Relaxed surfaces of La3BiO3 (P42/mnm)

Miller indices refer to the conventional cell with roughly a = 12.3 Å, c = 4.2 Å. A slab's termination, or an adsorbate's site, needn't be the most stable one. Unless it was free, the lattice is the bulk crystal's, which may come from another functional.

A (100) slab (4 Bi, 12 La and 12 O atoms), relaxed in r2SCAN:
28
Lattice="4.1236 0 0 0 12.4038 0 0 0 26.3003" pbc="T T F"
O 2.062 9.992 7.975
Bi 0 4.787 8.387
La 2.062 2.08 8.459
La 2.062 7.664 8.645
La 0 10.796 8.772
O 0 0.889 8.859
O 0 8.476 9.347
O 2.062 2.288 10.694
La 2.062 4.684 11.154
O 2.062 7.105 11.17
La 0 1.44 11.584
La 0 8.271 11.711
Bi 2.062 10.984 11.682
O 0 4.042 12.215
O 0 8.362 14.085
Bi 2.062 1.419 14.619
La 0 4.133 14.59
La 0 10.964 14.716
O 2.062 5.299 15.131
La 2.062 7.72 15.146
O 2.062 10.116 15.606
O 0 3.928 16.954
O 0 11.515 17.441
La 0 1.608 17.528
La 2.062 4.74 17.655
La 2.062 10.323 17.841
Bi 0 7.616 17.914
O 2.062 2.412 18.326
